Relaxed structures from a DFT study of cyclo[CH2CH2CH2CH2CH2CH2] adsorbed on Ru/Si-terminated CsCl-type RuSi(110)

They can include metastable forms and reference structures, such as a clean host or a free molecule. Learned potentials proposed many of the starting structures, and made any amorphous part.

A slab (C6H12Ru32Si32), relaxed in rev-vdW-DF2 with the first 32 atoms held:
82
Lattice="10.1525 0 0 -3.3842 9.5719 0 0 0 25" pbc="T T F"
Ru 0.846 1.196 6
Si 3.384 1.196 6
Ru 5.922 1.196 6
Si 8.46 1.196 6
Si 0 3.59 6
Ru 2.538 3.59 6
Si 5.076 3.59 6
Ru 7.614 3.59 6
Ru -0.846 5.982 6
Si 1.692 5.982 6
Ru 4.23 5.982 6
Si 6.768 5.982 6
Si -1.692 8.375 6
Ru 0.846 8.375 6
Si 3.384 8.375 6
Ru 5.922 8.375 6
Si 0 0 8.072
Ru 2.538 0 8.072
Si 5.076 0 8.072
Ru 7.614 0 8.072
Ru -0.846 2.393 8.072
Si 1.692 2.393 8.072
Ru 4.23 2.393 8.072
Si 6.768 2.393 8.072
Si -1.692 4.786 8.072
Ru 0.846 4.786 8.072
Si 3.384 4.786 8.072
Ru 5.922 4.786 8.072
Ru -2.538 7.179 8.072
Si 0 7.179 8.072
Ru 2.538 7.179 8.072
Si 5.076 7.179 8.072
Ru 0.842 1.196 10.089
Ru 5.927 1.196 10.09
Ru 2.536 3.593 10.089
Ru 7.603 3.598 10.1
Ru -0.857 5.989 10.099
Ru 4.242 5.975 10.101
Ru 0.848 8.371 10.09
Ru 5.932 8.367 10.101
Si 3.384 1.196 10.175
Si 8.46 1.197 10.182
Si 0.003 3.587 10.184
Si 5.074 3.585 10.187
Si 1.691 5.983 10.183
Si 6.768 5.983 10.189
Si -1.689 8.378 10.187
Si 3.381 8.378 10.186
Ru 2.545 0.009 12.122
Ru 7.62 0 12.128
Ru 4.222 2.383 12.122
Ru 9.3 2.392 12.126
Ru 0.843 4.791 12.127
Ru 2.54 7.172 12.128
Si -1.682 4.778 12.214
Ru 5.919 4.777 12.156
Ru -2.531 7.184 12.155
Si 5.065 7.188 12.218
Si 0.009 0.02 12.263
Si 1.687 2.395 12.285
Si 6.76 2.373 12.273
Si 3.366 4.77 12.259
Si 0.016 7.192 12.274
Si 1.697 9.568 12.284
H 5.959 4.934 14.354
H 7.506 7.022 14.38
H -1.629 4.626 14.925
H 5.144 7.149 15.142
C 5.785 5.095 15.46
C 7.291 7.117 15.486
H 4.767 4.715 15.646
C 5.883 6.59 15.743
H -2.791 8.195 15.699
H 6.775 3.223 15.938
C 8.246 4.823 15.978
H -0.79 6.687 15.973
C 6.833 4.287 16.223
C -1.796 6.327 16.244
H -1.175 4.27 16.589
H 5.619 6.773 16.802
H 6.599 4.337 17.303
H -1.919 6.521 17.327

A slab (C6H12Ru32Si32), relaxed in rev-vdW-DF2 with the first 32 atoms held:
82
Lattice="10.1525 0 0 -3.3842 9.5719 0 0 0 25" pbc="T T F"
Ru 0.846 1.196 6
Si 3.384 1.196 6
Ru 5.922 1.196 6
Si 8.46 1.196 6
Si 0 3.59 6
Ru 2.538 3.59 6
Si 5.076 3.59 6
Ru 7.614 3.59 6
Ru -0.846 5.982 6
Si 1.692 5.982 6
Ru 4.23 5.982 6
Si 6.768 5.982 6
Si -1.692 8.375 6
Ru 0.846 8.375 6
Si 3.384 8.375 6
Ru 5.922 8.375 6
Si 0 0 8.072
Ru 2.538 0 8.072
Si 5.076 0 8.072
Ru 7.614 0 8.072
Ru -0.846 2.393 8.072
Si 1.692 2.393 8.072
Ru 4.23 2.393 8.072
Si 6.768 2.393 8.072
Si -1.692 4.786 8.072
Ru 0.846 4.786 8.072
Si 3.384 4.786 8.072
Ru 5.922 4.786 8.072
Ru -2.538 7.179 8.072
Si 0 7.179 8.072
Ru 2.538 7.179 8.072
Si 5.076 7.179 8.072
Ru 0.842 1.197 10.089
Ru 5.927 1.196 10.09
Ru 2.537 3.593 10.089
Ru 7.603 3.598 10.099
Ru -0.857 5.99 10.099
Ru 4.242 5.975 10.101
Ru 0.848 8.371 10.09
Ru 5.932 8.367 10.1
Si 3.384 1.196 10.175
Si 8.46 1.197 10.182
Si 0.003 3.587 10.184
Si 5.074 3.585 10.187
Si 1.691 5.983 10.182
Si 6.768 5.983 10.189
Si -1.689 8.378 10.187
Si 3.381 8.378 10.186
Ru 2.545 0.01 12.122
Ru 7.621 0 12.128
Ru 4.223 2.383 12.122
Ru 9.3 2.393 12.126
Ru 0.844 4.792 12.126
Ru 2.54 7.173 12.128
Si -1.681 4.779 12.213
Ru 5.92 4.777 12.156
Ru -2.531 7.184 12.155
Si 5.065 7.187 12.218
Si 0.009 0.021 12.262
Si 1.687 2.396 12.285
Si 6.761 2.373 12.273
Si 3.367 4.77 12.261
Si 0.015 7.193 12.275
Si 1.697 9.568 12.284
H 6.007 4.925 14.355
H 7.485 7.063 14.377
H -1.559 4.718 14.922
H 5.119 7.108 15.143
C 5.835 5.08 15.463
C 7.267 7.155 15.482
H 4.834 4.663 15.656
C 5.879 6.578 15.744
H -2.855 8.237 15.689
H 6.9 3.247 15.93
C 8.308 4.902 15.975
H -0.8 6.808 15.974
C 6.917 4.311 16.219
C -1.792 6.408 16.244
H -1.092 4.376 16.584
H 5.612 6.753 16.803
H 6.683 4.348 17.3
H -1.925 6.596 17.326

A slab (C6H12Ru32Si32), relaxed in rev-vdW-DF2 with the first 32 atoms held:
82
Lattice="10.1525 0 0 -3.3842 9.5719 0 0 0 25" pbc="T T F"
Ru 0.846 1.196 6
Si 3.384 1.196 6
Ru 5.922 1.196 6
Si 8.46 1.196 6
Si 0 3.59 6
Ru 2.538 3.59 6
Si 5.076 3.59 6
Ru 7.614 3.59 6
Ru -0.846 5.982 6
Si 1.692 5.982 6
Ru 4.23 5.982 6
Si 6.768 5.982 6
Si -1.692 8.375 6
Ru 0.846 8.375 6
Si 3.384 8.375 6
Ru 5.922 8.375 6
Si 0 0 8.072
Ru 2.538 0 8.072
Si 5.076 0 8.072
Ru 7.614 0 8.072
Ru -0.846 2.393 8.072
Si 1.692 2.393 8.072
Ru 4.23 2.393 8.072
Si 6.768 2.393 8.072
Si -1.692 4.786 8.072
Ru 0.846 4.786 8.072
Si 3.384 4.786 8.072
Ru 5.922 4.786 8.072
Ru -2.538 7.179 8.072
Si 0 7.179 8.072
Ru 2.538 7.179 8.072
Si 5.076 7.179 8.072
Ru 0.855 1.188 10.1
Ru 5.924 1.192 10.09
Ru 2.534 3.589 10.089
Ru 7.619 3.589 10.091
Ru -0.858 5.991 10.1
Ru 4.228 5.986 10.089
Ru 0.835 8.382 10.099
Ru 5.934 8.368 10.101
Si 3.387 1.199 10.187
Si 8.457 1.198 10.186
Si -0.001 3.589 10.182
Si 5.076 3.588 10.175
Si 1.695 5.98 10.184
Si 6.766 5.978 10.187
Si -1.693 8.376 10.189
Si 3.383 8.376 10.183
Ru -0.84 2.393 12.129
Ru 4.236 2.401 12.122
Ru 0.839 4.785 12.126
Ru 5.913 4.775 12.122
Ru 2.535 7.184 12.127
Ru 4.232 9.565 12.128
Ru 2.545 0.005 12.154
Si 10.142 0.009 12.218
Si 0.01 7.171 12.214
Ru 7.611 7.17 12.157
Si 5.092 0.013 12.276
Si 1.701 2.413 12.264
Si 6.773 2.388 12.284
Si 3.378 4.787 12.285
Si 8.452 4.765 12.272
Si 5.057 7.162 12.258
H -2.499 7.307 14.337
H -0.974 9.41 14.399
H 0.066 7.021 14.923
H -3.344 9.502 15.144
C 7.47 7.453 15.445
C -1.198 9.489 15.503
H 6.455 7.06 15.618
H 2.244 0.994 15.729
C -2.603 8.946 15.745
H -1.675 5.585 15.902
C -0.222 7.201 15.976
H 0.874 9.077 16.005
C -1.63 6.646 16.203
C -0.131 8.702 16.263
H 0.511 6.648 16.585
H -2.876 9.113 16.804
H -1.873 6.678 17.281
H -0.266 8.881 17.346

A slab (C6H12Ru32Si32), relaxed in rev-vdW-DF2 with the first 32 atoms held:
82
Lattice="10.1525 0 0 -3.3842 9.5719 0 0 0 25" pbc="T T F"
Ru 0.846 1.196 6
Si 3.384 1.196 6
Ru 5.922 1.196 6
Si 8.46 1.196 6
Si 0 3.59 6
Ru 2.538 3.59 6
Si 5.076 3.59 6
Ru 7.614 3.59 6
Ru -0.846 5.982 6
Si 1.692 5.982 6
Ru 4.23 5.982 6
Si 6.768 5.982 6
Si -1.692 8.375 6
Ru 0.846 8.375 6
Si 3.384 8.375 6
Ru 5.922 8.375 6
Si 0 0 8.072
Ru 2.538 0 8.072
Si 5.076 0 8.072
Ru 7.614 0 8.072
Ru -0.846 2.393 8.072
Si 1.692 2.393 8.072
Ru 4.23 2.393 8.072
Si 6.768 2.393 8.072
Si -1.692 4.786 8.072
Ru 0.846 4.786 8.072
Si 3.384 4.786 8.072
Ru 5.922 4.786 8.072
Ru -2.538 7.179 8.072
Si 0 7.179 8.072
Ru 2.538 7.179 8.072
Si 5.076 7.179 8.072
Ru 0.835 1.205 10.101
Ru 5.92 1.2 10.091
Ru 2.528 3.595 10.1
Ru 7.627 3.581 10.1
Ru -0.836 5.974 10.099
Ru 4.232 5.979 10.089
Ru 0.841 8.376 10.09
Ru 5.926 8.375 10.089
Si 3.387 1.194 10.186
Si 8.457 1.193 10.187
Si 0.001 3.589 10.189
Si 5.077 3.589 10.183
Si 1.694 5.986 10.187
Si 6.765 5.984 10.184
Si -1.691 8.375 10.183
Si 3.384 8.375 10.175
Ru 2.531 0 12.128
Ru 4.228 2.399 12.129
Ru 5.924 4.78 12.126
Ru -2.532 7.178 12.127
Ru 2.545 7.188 12.122
Ru 4.223 9.561 12.122
Si 1.704 2.385 12.218
Ru 9.299 2.388 12.157
Ru 0.849 4.794 12.155
Si 8.45 4.794 12.215
Si 5.071 0.003 12.284
Si 6.752 2.379 12.273
Si 3.401 4.801 12.263
Si 0.007 7.198 12.275
Si 5.08 7.175 12.285
Si 6.759 9.55 12.26
H -0.734 2.493 14.352
H 0.76 4.62 14.388
H 8.323 4.834 14.933
H 1.624 2.413 15.14
C -0.527 2.375 15.459
C 0.919 4.441 15.492
H 9.584 1.29 15.642
C 0.862 2.937 15.744
H 1.921 4.845 15.706
H 7.536 2.728 15.932
C -1.558 4.626 15.985
H -0.136 6.271 15.994
C 8.528 3.115 16.222
C -0.165 5.2 16.257
H 7.839 5.144 16.598
H 1.118 2.739 16.802
H 8.646 2.903 17.301
H 0.058 5.136 17.339

A slab (C6H12Ru32Si32), relaxed in rev-vdW-DF2 with the first 32 atoms held:
82
Lattice="10.1525 0 0 -3.3842 9.5719 0 0 0 25" pbc="T T F"
Ru 0.846 1.196 6
Si 3.384 1.196 6
Ru 5.922 1.196 6
Si 8.46 1.196 6
Si 0 3.59 6
Ru 2.538 3.59 6
Si 5.076 3.59 6
Ru 7.614 3.59 6
Ru -0.846 5.982 6
Si 1.692 5.982 6
Ru 4.23 5.982 6
Si 6.768 5.982 6
Si -1.692 8.375 6
Ru 0.846 8.375 6
Si 3.384 8.375 6
Ru 5.922 8.375 6
Si 0 0 8.072
Ru 2.538 0 8.072
Si 5.076 0 8.072
Ru 7.614 0 8.072
Ru -0.846 2.393 8.072
Si 1.692 2.393 8.072
Ru 4.23 2.393 8.072
Si 6.768 2.393 8.072
Si -1.692 4.786 8.072
Ru 0.846 4.786 8.072
Si 3.384 4.786 8.072
Ru 5.922 4.786 8.072
Ru -2.538 7.179 8.072
Si 0 7.179 8.072
Ru 2.538 7.179 8.072
Si 5.076 7.179 8.072
Ru 0.846 1.196 10.086
Ru 5.925 1.197 10.091
Ru 2.537 3.592 10.092
Ru 7.598 3.601 10.102
Ru -0.846 5.979 10.091
Ru 4.246 5.971 10.104
Ru 0.849 8.373 10.088
Ru 5.918 8.375 10.091
Si 3.383 1.194 10.178
Si 8.462 1.195 10.183
Si 0.001 3.588 10.183
Si 5.074 3.586 10.189
Si 1.691 5.984 10.185
Si 6.77 5.985 10.19
Si -1.691 8.377 10.178
Si 3.382 8.376 10.184
Ru 7.612 0.002 12.13
Ru -0.847 2.394 12.121
Ru 4.22 2.382 12.125
Ru 0.843 4.786 12.13
Ru -2.532 7.192 12.125
Ru 2.545 7.174 12.126
Ru -0.844 9.57 12.122
Si 6.765 2.377 12.242
Si -1.679 4.795 12.248
Si 3.367 4.775 12.243
Ru 5.927 4.782 12.166
Si 5.081 7.197 12.246
Si 0.005 0.01 12.282
Si 1.684 2.384 12.282
Si 0.007 7.182 12.285
Si 1.69 9.563 12.285
H 5.957 4.741 14.266
H 7.094 2.517 15.094
H 8.412 4.768 15.186
H 4.654 5.461 15.248
H 4.666 2.945 15.333
C 5.6 4.902 15.334
H 6.849 6.666 15.502
C 5.381 3.522 15.948
C 6.673 5.721 16.046
C 6.697 2.757 16.1
C 7.977 4.933 16.19
H 6.521 1.79 16.598
H -1.435 5.524 16.753
H 8.692 3.015 16.92
H 4.91 3.65 16.941
C 7.745 3.575 16.859
H 6.295 5.998 17.048
H 7.403 3.733 17.899
